Relaxed point defects in Ag2Ga2TeSe3 (C2)

Each is one defect in a periodic cell, named by the atoms that it adds and removes. Nearby atoms may have rearranged, and its site needn't be the most stable one. Unless it was free, the lattice is the bulk crystal's, which may come from another functional.

One Ga vacancy (Ag16Ga15Se24Te8), relaxed in r2SCAN+rVV10:
63
Lattice="-5.6373 0 10.9196 -12.629 0 0.0899 8.456 -12.0208 -16.3793" pbc="T T T"
Se 3.337 -10.568 -12.487
Ag -4.787 -11.626 -11.851
Ag 1.437 -8.914 -11.487
Te -0.643 -10.689 -10.925
Ag -2.71 -8.946 -10.267
Ag 3.672 -11.996 -10.217
Se -4.674 -10.559 -9.356
Se 1.699 -7.634 -9.136
Ga -6.55 -9.114 -8.755
Se -2.13 -7.423 -8.162
Se 4.188 -10.446 -8.123
Ga -4.085 -6.139 -7.495
Ga 2.216 -9.21 -7.324
Se 0.34 -10.694 -6.979
Se -5.926 -7.645 -6.893
Ag -1.495 -8.951 -6.129
Ag -7.602 -5.793 -6.062
Ag -7.568 -11.867 -5.919
Te -3.515 -10.697 -5.447
Te -3.562 -4.637 -5.43
Te -9.933 -8.266 -4.768
Ag 0.992 -6.161 -4.804
Ag -5.672 -9.161 -4.62
Se -1.214 -7.457 -3.952
Se -7.532 -4.666 -3.756
Se -7.608 -10.58 -3.698
Ga -3.076 -6.058 -3.299
Ga -9.312 -3.073 -3.3
Se 1.489 -10.046 -3.199
Se 1.412 -4.433 -2.77
Se -4.938 -7.456 -2.669
Ga -0.543 -9.043 -2.27
Ga -0.509 -3.12 -2.101
Ga -6.925 -6.227 -1.914
Se -8.72 -7.682 -1.572
Se -2.384 -4.554 -1.508
Se -8.664 -1.596 -1.484
Ag -4.276 -2.873 -0.703
Ag -10.418 -5.978 -0.633
Te -12.584 -7.682 0.008
Te -6.222 -4.685 0.086
Te -12.542 -1.634 0.063
Ag -2.078 -6.096 0.65
Ag -8.328 -3.034 0.75
Ag -2.043 -0.051 0.74
Se -10.3 -4.595 1.632
Se -3.953 -1.602 1.595
Ga -5.793 -0.101 2.134
Ga -5.785 -6.114 2.219
Ga -12.125 -3.088 2.186
Se -1.438 -4.449 2.671
Se -7.657 -1.486 2.793
Ga -9.598 -0.123 3.298
Ga -3.319 -3.105 3.407
Se -5.118 -4.62 4.037
Se -11.511 -1.541 3.955
Ag -7.057 -3.02 4.849
Te -15.275 -1.564 5.49
Ag -11.359 -3.042 6.135
Se -6.738 -1.574 7.034
Ga -8.632 -0.133 7.535
Se -10.59 -1.447 8.134
Ga -12.494 -0.103 8.798
